Relaxed point defects in AgInSi2O6 (C2/c)

Each is one defect in a periodic cell, named by the atoms that it adds and removes. Nearby atoms may have rearranged, and its site needn't be the most stable one. Unless it was free, the lattice is the bulk crystal's, which may come from another functional.

One interstitial In atom (Ag8In9O48Si16, charge +1), loosely relaxed in r2SCAN:
81
Lattice="-9.9896 0 -0.0101 -1.5693 9.2808 5.1516 1.5693 9.2808 -5.1516" pbc="T T T"
O -7.445 10.043 -4.421
Ag -3.735 7.476 -3.916
In -8.792 8.38 -3.875
Si -5.888 10.126 -3.922
Si -1.753 10.094 -3.812
O -0.395 7.03 -3.666
O -5.38 11.606 -3.593
O -0.187 10.013 -3.343
O -7.538 4.817 -2.617
O -2.674 9.427 -2.613
O -0.71 13.797 -2.577
O -0.711 4.738 -2.507
O -5.744 9.254 -2.523
O -3.184 3.967 -1.851
O -8.218 8.671 -1.814
O -3.247 13.312 -1.837
O -2.953 6.983 -1.691
O -8.124 11.745 -1.475
Si -6.649 8.506 -1.372
Ag -4.496 11.135 -1.361
Si -1.679 13.196 -1.402
Si -1.626 3.966 -1.349
In -4.534 5.687 -1.296
Ag -9.522 6.572 -1.334
Si -2.517 8.464 -1.278
In 0.327 10.307 -1.283
In -4.623 14.93 -1.271
Si -7.444 3.929 -1.194
O -1.296 11.659 -1.181
Si -7.512 13.201 -1.246
Ag 0.321 15.828 -1.233
O -1.061 2.498 -1.054
O -6.156 7.01 -1.11
O -6.189 16.307 -0.988
O -5.882 4.015 -0.76
O -0.978 8.618 -0.754
O -5.957 13.236 -0.757
O -8.418 4.575 -0.061
O -3.525 8.985 -0.079
O -1.499 14.174 -0.052
O -1.51 4.842 0.035
O -8.381 13.966 -0.038
O -3.477 18.44 -0.019
O -6.527 0.136 0.068
O -6.434 9.314 0.073
O -8.943 9.782 0.735
O -3.988 14.526 0.75
O -4.003 5.354 0.752
O -3.842 2.271 0.943
O -8.787 6.928 0.99
O -4.064 11.281 0.998
O -8.748 16.327 1.049
Si -2.447 5.452 1.236
Si -7.392 9.93 1.231
Ag -1.956 12.045 1.221
Si -2.44 14.826 1.173
Ag -0.407 2.822 1.303
In -5.361 3.663 1.287
Si -8.289 5.453 1.333
Ag -5.427 7.328 1.304
In -0.402 8.222 1.3
Si -3.46 9.802 1.339
In -9.386 12.068 1.276
In -5.417 12.902 1.289
Si -8.205 14.873 1.358
O -7.097 11.52 1.485
O -1.971 6.918 1.637
O -6.735 5.345 1.816
O -6.657 14.653 1.8
O -1.907 9.737 1.858
O -9.221 4.773 2.507
O -4.386 9.229 2.549
O -7.256 9.183 2.684
O -9.784 8.659 3.325
O -9.479 11.711 3.599
O -4.57 6.94 3.704
Si -8.241 8.518 3.845
In -11.135 10.331 3.811
Ag -6.12 11.137 3.84
Si -4.114 8.438 3.985
O -2.549 8.672 4.398

One interstitial In atom (Ag8In9O48Si16, charge +2, atomic moments summing to 0.8 μB), loosely relaxed in r2SCAN:
81
Lattice="-9.9896 0 -0.0101 -1.5693 9.2808 5.1516 1.5693 9.2808 -5.1516" pbc="T T T"
O -7.448 10.045 -4.411
Ag -3.745 7.486 -3.918
In -8.795 8.363 -3.892
Si -5.886 10.115 -3.919
Si -1.758 10.086 -3.83
O -0.4 7.035 -3.601
O -5.384 11.597 -3.589
O -0.187 10.018 -3.37
O -7.554 4.803 -2.663
O -2.659 9.457 -2.595
O -0.708 13.795 -2.566
O -0.725 4.685 -2.523
O -5.743 9.228 -2.529
O -3.203 3.961 -1.843
O -8.224 8.643 -1.828
O -3.213 13.26 -1.807
O -2.966 6.994 -1.695
Si -6.654 8.486 -1.379
O -8.124 11.722 -1.416
Si -1.647 13.215 -1.361
Si -1.646 3.946 -1.338
In -4.538 5.68 -1.29
Ag -9.558 6.556 -1.308
Si -2.522 8.471 -1.276
In 0.348 10.253 -1.341
Ag -4.539 11.126 -1.347
Si -7.498 13.181 -1.254
In -4.613 14.926 -1.279
Ag 0.337 15.826 -1.255
Si -7.467 3.935 -1.22
O -1.077 2.477 -1.063
O -6.174 6.986 -1.118
O -1.127 11.736 -0.974
O -6.186 16.309 -1.001
O -5.909 3.99 -0.773
O -5.948 13.239 -0.76
O -0.98 8.624 -0.746
O -8.427 4.576 -0.073
O -3.526 8.997 -0.073
O -6.534 0.148 0.05
O -1.519 4.832 0.037
O -8.391 13.905 -0.018
O -1.492 14.18 0.001
O -3.488 18.424 -0.027
O -6.472 9.306 0.063
O -8.985 9.892 0.749
O -4.013 5.344 0.76
O -3.995 14.552 0.75
O -3.831 2.274 0.948
O -8.788 6.933 1.004
O -4.038 11.314 1
O -8.746 16.323 0.993
Si -2.455 5.449 1.24
Si -7.403 9.944 1.223
In -9.279 12.115 1.221
Si -2.455 14.845 1.198
Ag -0.406 2.825 1.303
In -5.36 3.652 1.293
Si -8.289 5.451 1.33
Ag -5.429 7.328 1.299
In -0.413 8.227 1.299
Si -3.461 9.826 1.335
Ag -1.887 12.055 1.283
In -5.403 12.923 1.287
Si -8.196 14.883 1.343
O -7.11 11.54 1.469
O -1.978 6.919 1.633
O -6.734 5.33 1.814
O -1.892 9.806 1.838
O -6.658 14.661 1.798
O -9.221 4.746 2.499
O -4.376 9.231 2.539
O -7.271 9.194 2.667
O -9.791 8.667 3.313
O -9.544 11.743 3.474
O -4.552 6.925 3.701
Si -8.246 8.517 3.834
In -11.147 10.312 3.838
Ag -6.122 11.135 3.843
Si -4.116 8.432 3.973
O -2.551 8.66 4.39

O in place of one Ag atom (Ag7In8O49Si16, charge -1), loosely relaxed in r2SCAN:
80
Lattice="-9.9896 0 -0.0101 -1.5693 9.2808 5.1516 1.5693 9.2808 -5.1516" pbc="T T T"
O -7.391 9.874 -4.369
Ag -3.761 7.435 -3.865
Si -5.853 10.032 -3.884
In 1.17 8.274 -3.846
Si -1.722 10.088 -3.836
O -0.351 6.842 -3.501
O -5.323 11.5 -3.536
O -0.18 9.932 -3.349
O -7.668 4.746 -2.628
O -2.659 9.456 -2.632
O -5.709 9.124 -2.504
O -0.778 13.868 -2.494
O -3.272 4.146 -1.819
O -8.223 8.601 -1.811
O -3.234 13.228 -1.801
O -3.072 7.109 -1.592
O -7.923 11.589 -1.479
In -9.547 10.34 -1.361
Si -1.72 3.861 -1.278
In -4.608 5.706 -1.271
Ag 0.368 6.462 -1.252
Si -6.672 8.502 -1.318
Si -1.67 13.148 -1.324
In -4.589 14.904 -1.283
Ag -9.56 15.76 -1.307
Si -7.504 3.843 -1.248
Si -2.513 8.564 -1.247
Ag -4.646 11.14 -1.248
Si -7.516 13.101 -1.25
O -6.189 7.021 -0.956
O -1.134 11.677 -1.006
O -6.112 16.311 -0.978
O -5.951 3.976 -0.756
O -0.952 8.644 -0.769
O -5.962 13.272 -0.739
O -0.645 2.639 -0.544
O -8.441 4.49 -0.064
O -8.454 13.77 -0.054
O -3.452 18.446 -0.059
O -1.623 4.855 0.033
O -3.41 9.229 -0.043
O -6.492 0.115 0.053
O -6.52 9.401 0.062
O -1.538 14.003 0.086
O -9.012 9.954 0.749
O -4.063 5.376 0.812
O -4.01 14.592 0.779
O -3.813 2.28 0.963
O -8.871 6.842 0.994
O -3.892 11.524 1.017
O -8.868 16.147 0.953
Si -7.459 10.074 1.24
In -5.382 3.643 1.291
Si -8.349 5.361 1.335
Si -2.487 5.47 1.269
Ag -5.451 7.418 1.333
In -10.375 8.299 1.268
Ag -10.365 12.048 1.282
In -5.403 12.953 1.319
Si -8.326 14.687 1.316
Si -2.458 14.659 1.286
Si -3.316 10.076 1.374
O -1.963 6.947 1.618
O -6.937 11.538 1.618
O -6.78 5.289 1.825
O -6.773 14.634 1.808
O -1.76 9.992 1.89
O -9.25 4.711 2.535
O -4.253 9.284 2.478
O -7.299 9.156 2.614
O -2.33 13.72 2.646
O -9.761 8.582 3.329
O -9.514 11.629 3.532
O -4.577 6.985 3.644
Si -8.204 8.498 3.822
Ag -6.12 11.159 3.845
O -3.444 11.451 3.796
Si -4.084 8.48 3.916
In -11.056 10.25 3.917
O -2.531 8.632 4.402

O in place of one Ag atom (Ag7In8O49Si16, charge -3), loosely relaxed in r2SCAN:
80
Lattice="-9.9896 0 -0.0101 -1.5693 9.2808 5.1516 1.5693 9.2808 -5.1516" pbc="T T T"
O -4.982 9.264 -4.968
O -7.466 9.925 -4.337
Si -5.919 10.049 -3.856
Ag -3.87 7.425 -3.755
In 1.161 8.321 -3.845
Si -1.776 10.073 -3.77
O -0.485 7.059 -3.722
O -5.359 11.493 -3.465
O -0.215 9.985 -3.308
O -0.861 4.805 -2.574
O -5.813 9.151 -2.461
O -2.685 9.439 -2.545
O -0.73 13.738 -2.492
O -3.148 4.03 -1.864
O -8.277 8.552 -1.769
O -3.251 13.249 -1.842
Si -1.418 3.659 -1.486
O -3.169 7.136 -1.471
O -7.992 11.634 -1.545
O 0.338 3.215 -1.308
In -4.605 5.551 -1.279
Si -6.714 8.448 -1.277
In -9.585 10.339 -1.313
Si -7.524 13.128 -1.277
Si -1.71 13.138 -1.326
In -4.614 14.946 -1.314
Ag 0.337 15.767 -1.305
Si -7.805 3.697 -1.183
Ag 0.297 6.482 -1.244
Ag -4.61 11.06 -1.246
Si -2.58 8.589 -1.102
O -6.154 6.99 -0.977
O -6.162 16.305 -0.984
O -1.19 11.676 -0.92
O -6.091 4.036 -0.729
O -0.967 8.603 -0.746
O -5.983 13.273 -0.746
O -8.383 4.785 -0.051
O -8.487 13.799 -0.101
O -1.608 14.094 0.023
O -3.489 18.474 -0.017
O -1.537 4.296 0.064
O -6.584 9.317 0.116
O -3.373 9.277 0.138
O -4.102 14.7 0.712
O -3.944 5.226 0.757
O -9.037 9.985 0.778
O -3.883 11.592 0.839
O -3.886 2.251 1.028
O -8.76 7.033 1.149
O -8.99 16.05 1.084
Si -2.351 5.168 1.167
Ag -5.027 7.435 1.176
Si -2.54 14.849 1.16
In -5.449 3.648 1.254
In -0.43 8.289 1.321
Si -7.482 10.052 1.281
Ag -0.472 12.025 1.325
In -5.396 12.953 1.315
Si -8.286 5.526 1.379
O -1.749 6.64 1.416
Si -8.406 14.583 1.354
O -6.924 11.52 1.552
Si -3.297 10.328 1.692
O -6.714 5.382 1.834
O -6.842 14.567 1.825
O -1.682 9.943 1.89
O -9.199 4.778 2.524
O -4.313 9.276 2.511
O -9.313 13.761 2.456
O -7.362 9.213 2.702
O -3.226 11.321 3.27
O -9.837 8.564 3.411
O -4.573 7.012 3.669
Si -8.273 8.494 3.869
In -11.088 10.401 3.925
Ag -6.35 11.258 3.912
O -9.117 11.361 3.898
Si -4.116 8.517 3.963
O -2.546 8.678 4.407

O in place of one Ag atom (Ag7In8O49Si16, charge -2, atomic moments summing to 0.9 μB), loosely relaxed in r2SCAN:
80
Lattice="-9.9896 0 -0.0101 -1.5693 9.2808 5.1516 1.5693 9.2808 -5.1516" pbc="T T T"
O -4.942 9.379 -5.055
O -7.426 9.867 -4.362
Ag -3.785 7.449 -3.872
Si -5.895 10.049 -3.88
In -8.815 8.251 -3.85
Si -1.723 10.088 -3.823
O -5.356 11.521 -3.552
O -0.346 6.825 -3.493
O -0.181 9.918 -3.343
O -2.66 9.481 -2.606
O -5.741 9.165 -2.48
O -0.763 13.847 -2.525
O -3.22 4.102 -1.807
O -8.234 8.568 -1.797
O -3.228 13.231 -1.814
O -3.081 7.129 -1.622
O -7.911 11.576 -1.472
In -9.545 10.326 -1.358
Si -1.629 3.705 -1.254
Si -7.479 3.828 -1.259
In -4.555 5.669 -1.276
Si -6.681 8.482 -1.307
Ag -4.639 11.124 -1.279
Si -7.497 13.091 -1.266
Si -1.662 13.153 -1.344
In -4.613 14.913 -1.272
Ag -9.548 15.776 -1.314
Ag 0.224 6.416 -1.196
Si -2.52 8.572 -1.227
O -6.152 7.007 -0.99
O -1.121 11.685 -1.005
O -6.152 16.334 -1.004
O -5.918 3.952 -0.772
O -0.955 8.64 -0.754
O -5.95 13.27 -0.738
O -0.432 2.906 -0.358
O -8.362 4.591 -0.104
O -8.435 13.793 -0.091
O -1.658 4.913 -0.04
O -3.41 9.196 -0.009
O -3.467 18.437 -0.041
O -6.553 9.357 0.092
O -1.533 14.02 0.058
O -9.03 9.972 0.748
O -4.067 5.386 0.822
O -4.007 14.591 0.777
O -3.94 11.48 0.922
O -3.805 2.28 0.979
O -8.875 6.874 1.044
O -8.852 16.137 0.967
Si -2.474 5.463 1.241
Si -7.479 10.087 1.25
In -5.38 3.639 1.281
Si -8.328 5.393 1.329
Ag -5.435 7.405 1.32
In -0.405 8.33 1.325
Ag -0.424 12.047 1.324
In -5.374 12.946 1.338
Si -2.451 14.64 1.286
Si -8.303 14.674 1.302
Si -3.335 10.078 1.414
O -1.958 6.936 1.63
O -6.95 11.557 1.574
O -6.76 5.317 1.829
O -6.75 14.629 1.797
O -1.767 9.99 1.885
O -9.218 4.678 2.503
O -4.277 9.192 2.455
O -9.204 13.976 2.487
O -7.341 9.21 2.648
O -2.318 13.674 2.608
O -9.818 8.648 3.369
O -3.473 11.344 3.552
O -9.506 11.613 3.569
O -4.583 6.959 3.702
Si -8.261 8.533 3.837
Ag -5.951 11.16 3.775
Si -4.097 8.46 3.936
In -1.261 10.415 3.988
O -2.548 8.612 4.416

O in place of one Si atom (Ag8In8O49Si15, charge +2), loosely relaxed in r2SCAN:
80
Lattice="-9.9896 0 -0.0101 -1.5693 9.2808 5.1516 1.5693 9.2808 -5.1516" pbc="T T T"
O -7.419 10.462 -4.243
Ag -4.831 7.967 -4.006
In 1.138 8.19 -3.823
Si -1.751 9.954 -3.846
O -0.33 6.774 -3.48
O -0.172 9.933 -3.355
O -5.725 11.722 -3.331
O -7.681 4.901 -2.561
O -2.628 9.295 -2.642
O -0.82 13.727 -2.521
O -5.433 9.1 -2.388
O -8.109 8.634 -1.906
O -3.303 3.758 -1.758
O -3.297 13.113 -1.786
O -2.953 6.892 -1.584
O -8.175 11.755 -1.637
Ag -4.635 10.983 -1.504
Si -6.553 8.513 -1.362
Si -1.719 3.775 -1.282
In -4.576 5.659 -1.311
Ag 0.369 6.468 -1.252
Si -2.491 8.384 -1.277
In -9.585 10.226 -1.313
Si -1.718 13.063 -1.3
Ag -9.542 15.758 -1.294
Si -7.565 3.919 -1.235
Si -7.573 13.175 -1.22
In -4.6 14.941 -1.196
O -1.145 2.333 -0.861
O -6.156 7.02 -0.875
O -1.161 11.607 -0.941
O -0.924 8.537 -0.774
O -6.15 16.382 -0.838
O -6.011 3.965 -0.712
O -6.01 13.208 -0.738
O -3.404 9.038 -0.064
O -6.461 9.554 -0.083
O -3.331 18.348 -0.063
O -8.475 4.467 0.024
O -8.485 13.8 0.015
O -1.587 4.709 0.078
O -1.582 13.969 0.074
O -8.967 9.973 0.724
O -7.661 1.646 0.797
O -4.031 5.333 0.77
O -3.898 11.422 0.83
O -4.048 14.544 0.798
O -3.973 2.122 0.915
O -8.862 6.875 0.931
O -8.729 16.241 0.969
Si -7.396 10.005 1.169
Ag -10.32 12.032 1.229
Ag -0.497 2.828 1.341
In -5.358 3.719 1.3
Si -2.472 5.41 1.28
Ag -5.372 7.39 1.284
In -10.373 8.285 1.289
Si -3.295 10 1.268
In -5.371 12.856 1.275
Si -2.495 14.616 1.289
Si -8.333 5.429 1.366
Si -8.302 14.728 1.366
O -1.904 6.854 1.662
O -1.73 9.968 1.786
O -6.872 11.403 1.805
O -6.738 14.603 1.826
O -6.779 5.325 1.899
O -7.202 8.821 2.299
O -4.154 9.362 2.527
O -9.274 4.863 2.597
O -2.392 13.686 2.652
O -9.672 8.714 3.326
O -9.691 11.777 3.413
O -4.55 6.967 3.524
Si -8.068 8.563 3.657
In -11.124 10.294 3.821
Si -4.003 8.438 3.886
Ag -6.234 11.134 3.935
O -2.423 8.563 4.411
O -7.524 9.642 4.762

O in place of one Si atom (Ag8In8O49Si15, charge -2), loosely relaxed in r2SCAN:
80
Lattice="-9.9896 0 -0.0101 -1.5693 9.2808 5.1516 1.5693 9.2808 -5.1516" pbc="T T T"
O -7.583 10.277 -4.359
Ag -4.483 7.823 -3.893
In -8.718 8.328 -3.871
Si -1.728 9.991 -3.793
O -6.276 10.489 -3.657
O -0.277 6.871 -3.63
O -5.941 11.892 -3.629
O -0.155 9.927 -3.316
O -7.676 4.892 -2.63
O -2.58 9.206 -2.645
O -0.807 4.585 -2.478
O -0.816 13.799 -2.473
O -5.263 8.862 -2.131
O -8.063 8.623 -1.876
O -3.282 3.902 -1.798
O -3.311 13.177 -1.802
Ag -4.723 10.983 -1.466
O -8.104 11.689 -1.52
O -2.928 6.872 -1.413
Si -1.715 3.818 -1.332
Si -7.556 3.941 -1.277
In -4.619 5.672 -1.272
Ag -9.533 6.531 -1.332
Si -6.523 8.422 -1.277
In -9.565 10.231 -1.302
Si -1.747 13.065 -1.326
In -4.607 14.94 -1.261
Ag -9.528 15.774 -1.338
Si -2.488 8.392 -1.228
Si -7.534 13.14 -1.241
O -1.165 2.34 -1.104
O -6.187 16.269 -1.062
O -1.189 11.599 -1.015
O -6.009 3.988 -0.766
O -6.293 6.881 -0.798
O -0.906 8.538 -0.755
O -5.979 13.225 -0.753
O -8.503 4.59 -0.099
O -3.352 9.114 -0.032
O -6.485 9.458 0.008
O -8.449 13.838 -0.046
O -1.6 4.632 0.112
O -1.602 13.931 0.082
O -9.008 9.955 0.727
O -4.079 5.245 0.796
O -4.04 14.606 0.778
O -8.751 16.23 0.928
O -8.868 6.877 0.999
O -3.847 11.492 0.952
O -3.861 2.2 1.159
Si -7.435 10.04 1.182
Ag -10.32 12.094 1.197
Ag -0.501 2.846 1.331
In -5.498 3.51 1.282
Si -8.342 5.411 1.335
Si -2.524 5.377 1.266
In -10.383 8.27 1.306
Si -3.272 10.044 1.314
In -5.383 12.887 1.288
Si -8.285 14.749 1.318
Si -2.482 14.708 1.251
Ag -5.405 7.405 1.358
O -1.956 6.842 1.583
O -6.955 11.509 1.607
O -6.793 5.251 1.831
O -1.711 9.974 1.81
O -6.746 14.587 1.827
O -7.252 8.926 2.356
O -9.282 4.772 2.539
O -4.167 9.331 2.506
O -9.729 8.65 3.308
O -9.65 11.793 3.406
O -4.536 6.997 3.624
Si -8.113 8.532 3.715
In -11.044 10.327 3.832
Si -4.007 8.485 3.916
Ag -6.326 11.106 3.917
O -2.432 8.601 4.381
O -7.724 9.585 4.826
O -4.898 9.194 5.083

O in place of one Si atom (Ag8In8O49Si15, charge -4), loosely relaxed in r2SCAN:
80
Lattice="-9.9896 0 -0.0101 -1.5693 9.2808 5.1516 1.5693 9.2808 -5.1516" pbc="T T T"
O -7.625 9.87 -4.404
In -8.737 8.219 -3.937
Ag -5.393 9.316 -3.77
Si -1.737 9.992 -3.812
O -0.363 6.883 -3.584
O -5.29 11.715 -3.563
O -0.195 9.859 -3.292
O -2.649 9.233 -2.677
O -7.624 4.708 -2.575
O -0.803 4.531 -2.485
O -0.762 13.85 -2.477
O -5.361 8.052 -2.114
O -3.272 3.944 -1.774
O -8.139 8.452 -1.83
O -3.214 13.231 -1.754
O -7.92 11.54 -1.532
In -4.709 5.847 -1.356
O -2.887 6.874 -1.388
In -9.53 10.224 -1.351
Ag -4.971 10.904 -1.402
Ag -9.249 15.756 -1.412
Si -1.708 3.783 -1.325
Ag 0.282 6.572 -1.279
Si -2.518 8.416 -1.267
Si -1.661 13.136 -1.294
Si -6.662 8.128 -1.186
Si -7.496 13.044 -1.221
In -4.667 14.951 -1.21
O -1.216 2.284 -1.13
Si -7.575 3.844 -1.057
O -1.05 11.687 -0.976
O -6.198 16.311 -1.003
O -0.952 8.607 -0.772
O -5.957 4.012 -0.749
O -5.947 13.192 -0.727
O -6.516 6.694 -0.449
O -8.623 4.902 -0.281
O -3.404 9.189 -0.106
O -6.445 9.388 -0.114
O -8.438 13.632 -0.011
O -1.534 4.57 0.128
O -1.53 13.995 0.112
O -3.979 5.323 0.734
O -8.946 9.9 0.665
O -7.874 3.245 0.836
O -4.02 14.561 0.784
O -8.876 16.001 0.895
O -3.825 11.499 0.989
O -3.772 2.224 1.146
Si -7.371 9.973 1.107
Ag -10.239 2.629 1.226
Si -2.433 5.387 1.24
In -5.269 3.721 1.294
Si -8.302 5.296 1.332
O -8.882 6.805 1.251
In -10.338 8.262 1.271
Si -3.269 10.037 1.307
Ag -10.33 12.05 1.287
In -5.357 12.898 1.329
Si -2.475 14.691 1.272
Ag -5.33 7.367 1.383
Si -8.319 14.578 1.354
O -1.902 6.859 1.531
O -6.874 11.434 1.505
O -1.72 9.922 1.805
O -6.75 14.528 1.805
O -6.757 5.302 1.908
O -7.198 8.864 2.277
O -4.195 9.295 2.458
O -9.27 4.665 2.573
O -9.68 8.661 3.255
O -9.729 11.752 3.462
O -4.623 6.984 3.628
Si -8.07 8.526 3.655
Si -4.044 8.453 3.883
In -11.073 10.227 3.918
Ag -6.233 11.22 3.881
O -2.48 8.44 4.274
O -7.676 9.72 4.619
O -4.895 9.209 5.053

O in place of one Si atom (Ag8In8O49Si15, charge -6), loosely relaxed in r2SCAN:
80
Lattice="-9.9896 0 -0.0101 -1.5693 9.2808 5.1516 1.5693 9.2808 -5.1516" pbc="T T T"
O -7.523 9.812 -4.554
In -8.786 8.338 -3.906
Ag -5.395 8.632 -3.9
Si -1.834 10.03 -3.819
O -0.339 6.9 -3.616
O -0.261 10.047 -3.387
O -2.641 9.152 -2.732
O -0.8 4.567 -2.465
O -0.863 13.802 -2.47
O -6.045 9.943 -2.214
O -8.171 8.668 -1.884
O -3.269 3.888 -1.799
O -4.563 8.031 -1.655
O -3.322 13.232 -1.737
Si -6.367 8.516 -1.467
Ag -4.505 11.2 -1.538
O -8.217 11.736 -1.516
In -4.628 5.874 -1.368
In 0.357 10.183 -1.354
Ag -9.425 15.793 -1.384
Si -1.701 3.785 -1.319
Si -7.579 3.938 -1.31
Ag -9.337 6.672 -1.319
O -2.616 6.67 -1.272
O -6.583 6.847 -1.333
Si -2.803 8.3 -1.302
Si -1.753 13.115 -1.284
O -1.172 2.297 -1.156
Si -7.57 13.149 -1.226
In -4.728 15.044 -1.193
O -1.206 11.648 -0.968
O -6.021 4.039 -0.822
O -1.065 8.619 -0.804
O -6.225 16.421 -0.834
O -6.017 13.276 -0.707
O -8.555 4.723 -0.273
O -3.344 9.193 0.016
O -8.477 13.781 -0.008
O -6.397 9.07 0.109
O -1.591 13.993 0.108
O -1.576 4.484 0.174
O -4.059 5.239 0.741
O -8.926 9.855 0.668
O -4.039 14.601 0.796
O -8.804 16.165 0.895
O -3.746 11.572 1.004
O -8.871 6.713 1.071
Si -7.355 9.868 1.124
O -4.07 2.205 1.168
Ag -9.764 2.565 1.225
Si -2.5 5.328 1.231
Ag -5.223 7.384 1.177
In -0.37 8.146 1.15
Ag -10.226 12 1.174
In -5.563 3.71 1.294
Si -3.228 10.093 1.341
In -5.371 12.873 1.298
Si -8.288 14.721 1.329
Si -2.49 14.719 1.297
Si -8.223 5.188 1.371
O -6.855 11.366 1.438
O -7.608 3.508 1.557
O -1.964 6.794 1.58
O -1.675 9.947 1.817
O -6.743 14.531 1.794
O -6.676 5.692 1.869
O -7.202 8.889 2.409
O -9.284 14.026 2.407
O -4.194 9.409 2.494
O -9.319 4.894 2.664
O -9.713 8.603 3.165
O -9.677 11.766 3.438
O -4.689 7.052 3.586
Si -8.148 8.595 3.71
In -11.064 10.224 3.832
Ag -6.294 11.219 3.85
Si -4.099 8.508 3.874
O -2.549 8.46 4.296
O -7.848 9.817 4.683
O -4.977 9.27 5.023

O in place of one Si atom (Ag8In8O49Si15, charge +1, atomic moments summing to 0.9 μB), loosely relaxed in r2SCAN:
80
Lattice="-9.9896 0 -0.0101 -1.5693 9.2808 5.1516 1.5693 9.2808 -5.1516" pbc="T T T"
O -7.451 10.423 -4.264
Ag -4.81 7.946 -3.978
In 1.162 8.221 -3.82
Si -1.75 9.96 -3.835
O -0.326 6.804 -3.527
O -0.174 9.936 -3.345
O -5.741 11.717 -3.344
O -7.673 4.906 -2.557
O -2.628 9.277 -2.643
O -0.827 13.747 -2.519
O -5.427 9.096 -2.364
O -8.107 8.642 -1.894
O -3.301 3.785 -1.769
O -3.303 13.134 -1.792
O -2.951 6.889 -1.562
O -8.154 11.738 -1.586
Ag -4.637 10.974 -1.467
Si -6.556 8.508 -1.352
Si -1.716 3.781 -1.299
In -4.576 5.651 -1.305
Ag 0.382 6.458 -1.267
Si -2.487 8.383 -1.266
In -9.589 10.245 -1.304
Si -1.725 13.067 -1.312
Ag -9.534 15.765 -1.301
Si -7.563 3.913 -1.238
Si -7.568 13.169 -1.21
In -4.602 14.943 -1.21
O -1.193 11.599 -0.983
O -1.169 2.323 -0.93
O -6.155 7.01 -0.889
O -6.156 16.356 -0.874
O -0.924 8.547 -0.768
O -6.005 3.958 -0.717
O -6.004 13.211 -0.732
O -3.401 9.042 -0.056
O -6.459 9.54 -0.071
O -3.324 18.361 -0.055
O -8.47 4.466 0.021
O -8.476 13.82 0.013
O -1.596 4.701 0.07
O -1.59 13.974 0.061
O -8.969 9.967 0.725
O -7.655 1.582 0.8
O -4.04 5.318 0.772
O -4.047 14.558 0.791
O -3.971 2.126 0.941
O -8.857 6.871 0.95
O -3.891 11.427 0.856
O -8.721 16.25 0.98
Si -7.399 10.011 1.169
Ag -10.338 12.074 1.222
In -5.384 3.691 1.301
Si -2.479 5.408 1.272
Ag -5.37 7.386 1.291
In -10.364 8.281 1.292
Si -3.291 10 1.281
In -5.369 12.862 1.276
Si -2.491 14.643 1.274
Ag -0.53 2.855 1.359
Si -8.336 5.421 1.367
Si -8.298 14.736 1.371
O -1.91 6.854 1.644
O -1.729 9.957 1.793
O -6.874 11.413 1.787
O -6.736 14.602 1.83
O -6.779 5.317 1.887
O -7.207 8.826 2.293
O -4.16 9.353 2.529
O -9.27 4.846 2.599
O -2.393 13.725 2.646
O -9.674 8.705 3.329
O -9.674 11.771 3.42
O -4.544 6.969 3.541
Si -8.066 8.549 3.655
In -11.115 10.312 3.825
Si -3.999 8.441 3.896
Ag -6.22 11.12 3.928
O -2.42 8.568 4.409
O -7.522 9.624 4.745

O in place of one Si atom (Ag8In8O49Si15, charge -1, atomic moments summing to 0.9 μB), loosely relaxed in r2SCAN:
80
Lattice="-9.9896 0 -0.0101 -1.5693 9.2808 5.1516 1.5693 9.2808 -5.1516" pbc="T T T"
O -7.585 10.318 -4.313
O -6.105 10.539 -4.246
Ag -4.695 7.898 -3.942
In -8.754 8.316 -3.86
Si -1.732 9.994 -3.802
O -0.286 6.862 -3.592
O -5.795 11.675 -3.463
O -0.156 9.949 -3.316
O -7.671 4.884 -2.583
O -2.602 9.241 -2.647
O -0.808 4.56 -2.474
O -0.814 13.795 -2.473
O -5.395 8.996 -2.264
O -8.116 8.613 -1.864
O -3.289 3.895 -1.787
O -3.309 13.179 -1.793
O -2.969 6.898 -1.476
O -8.106 11.685 -1.489
Ag -4.79 10.998 -1.425
Si -1.719 3.826 -1.314
Si -7.557 3.906 -1.252
In -4.609 5.647 -1.262
Ag -9.56 6.503 -1.303
Si -6.566 8.447 -1.312
In -9.589 10.237 -1.291
Si -1.744 13.076 -1.311
Ag -9.513 15.775 -1.321
Si -2.496 8.401 -1.243
Si -7.552 13.141 -1.201
In -4.599 14.945 -1.238
O -1.196 2.344 -1.055
O -1.199 11.606 -1.003
O -6.18 16.29 -0.986
O -6.248 6.922 -0.861
O -6.008 3.95 -0.735
O -0.926 8.542 -0.745
O -5.989 13.234 -0.734
O -3.394 9.106 -0.055
O -3.295 18.444 -0.056
O -8.486 4.497 -0.029
O -6.477 9.473 -0.026
O -8.466 13.834 -0.009
O -1.599 4.67 0.108
O -1.595 13.948 0.089
O -8.999 9.95 0.732
O -4.069 5.272 0.804
O -4.041 14.602 0.79
O -3.874 11.473 0.923
O -8.887 6.845 0.989
O -8.754 16.234 0.968
O -3.879 2.192 1.094
Si -7.423 10.035 1.166
Ag -10.345 12.087 1.216
In -5.452 3.564 1.298
Si -2.511 5.396 1.283
Ag -5.385 7.406 1.33
In -10.375 8.279 1.318
Si -3.288 10.031 1.299
In -5.377 12.897 1.295
Si -2.484 14.702 1.266
Ag -0.531 2.863 1.367
Si -8.346 5.391 1.358
Si -8.299 14.743 1.356
O -1.949 6.859 1.61
O -6.929 11.488 1.637
O -1.728 9.967 1.805
O -6.745 14.618 1.836
O -6.793 5.262 1.86
O -7.234 8.883 2.313
O -4.169 9.331 2.511
O -9.28 4.763 2.57
O -9.685 8.696 3.338
O -9.667 11.767 3.419
O -4.534 6.984 3.609
Si -8.067 8.534 3.684
In -11.104 10.333 3.842
Si -3.997 8.467 3.91
Ag -6.196 11.099 3.885
O -2.418 8.576 4.377
O -7.528 9.557 4.783
